Relaxed structures: Fm-3m Li2Te(110) on F-43m Li2AgSb(110)

1 cell of Li2Te(110) on 1 of Li2AgSb(110), with [1-10] along [1-10]; the film is strained by +1.5% and +1.5% in the plane and −0.6% along its normal. The learned potential PET-MAD placed the film on the substrate, for up to three pairs of terminations. DFT then relaxed up to 6 Å on each side of the interface, with the rest of the substrate held and the rest of the film rigid, and the same atoms of each slab alone.

The interface (10 Ag, 36 Li, 10 Sb and 8 Te atoms), relaxed in r2SCAN+rVV10:
64
Lattice="4.6549 0 0 0 6.583 0 0 0 53.76" pbc="T T F"
Sb 0.001 4.939 7.272
Li 2.329 3.525 7.37
Li 0.003 1.508 7.604
Ag 2.329 6.361 7.703
Sb 2.326 1.697 9.691
Ag 4.654 3.368 9.7
Li 0.003 6.456 9.723
Li 2.328 4.828 9.861
Ag 2.327 0 12.06
Li 0 1.646 12.06
Li 2.327 3.292 12.06
Sb 0 4.937 12.06
Li 0 0 14.388
Sb 2.327 1.646 14.388
Ag 0 3.292 14.388
Li 2.327 4.937 14.388
Ag 2.327 0 16.715
Li 0 1.646 16.715
Li 2.327 3.292 16.715
Sb 0 4.937 16.715
Li 0 0 19.043
Sb 2.327 1.646 19.043
Ag 0 3.292 19.043
Li 2.327 4.937 19.043
Ag 2.327 0 21.37
Li 0 1.646 21.37
Li 2.327 3.292 21.37
Sb 0 4.937 21.37
Li 0 0 23.698
Sb 2.327 1.646 23.698
Ag 0 3.292 23.698
Li 2.327 4.937 23.698
Ag 2.333 0.011 25.996
Li 0.003 1.585 25.999
Li 2.333 3.226 26.017
Sb 0.008 4.961 26.041
Ag 0.029 3.168 28.221
Li 2.36 4.907 28.182
Sb 2.354 1.625 28.364
Li 0.028 0.134 28.466
Li 2.347 0.1 30.729
Li 2.346 3.24 30.667
Te 0.018 4.991 30.668
Li 0.019 0.082 32.976
Te 2.347 1.712 32.993
Li 0.019 3.349 32.965
Li 2.345 0.059 35.252
Li 2.348 3.364 35.253
Te 0.019 5.003 35.252
Li 0.02 0.073 37.531
Te 2.346 1.712 37.53
Li 0.018 3.35 37.529
Li 2.345 0.059 39.807
Li 2.348 3.364 39.809
Te 0.019 5.003 39.808
Li 0.02 0.073 42.087
Te 2.346 1.712 42.086
Li 0.018 3.35 42.085
Li 2.345 0.076 44.355
Li 2.35 3.346 44.356
Te 0.022 5.003 44.382
Li 0.028 0.288 46.429
Li 0.026 3.131 46.427
Te 2.355 1.711 46.592

The strained slab of Fm-3m Li2Te(110) alone (16 Li and 8 Te atoms), relaxed in r2SCAN+rVV10:
24
Lattice="4.6549 0 0 0 6.583 0 0 0 30.24" pbc="T T F"
Te 0.025 4.999 7.196
Li 2.353 3.578 7.373
Li 2.351 6.423 7.373
Li 0.02 0.049 9.433
Te 2.345 1.708 9.411
Li 0.019 3.359 9.434
Li 2.342 0.056 11.704
Li 2.344 3.361 11.706
Te 0.016 5 11.705
Li 0.017 0.07 13.984
Te 2.343 1.709 13.983
Li 0.014 3.348 13.982
Li 2.342 0.056 16.26
Li 2.344 3.361 16.262
Te 0.016 5 16.261
Li 0.017 0.07 18.539
Te 2.343 1.709 18.539
Li 0.014 3.348 18.538
Li 2.341 0.073 20.808
Li 2.346 3.343 20.809
Te 0.019 5 20.834
Li 0.024 0.286 22.882
Li 0.023 3.128 22.879
Te 2.351 1.708 23.044
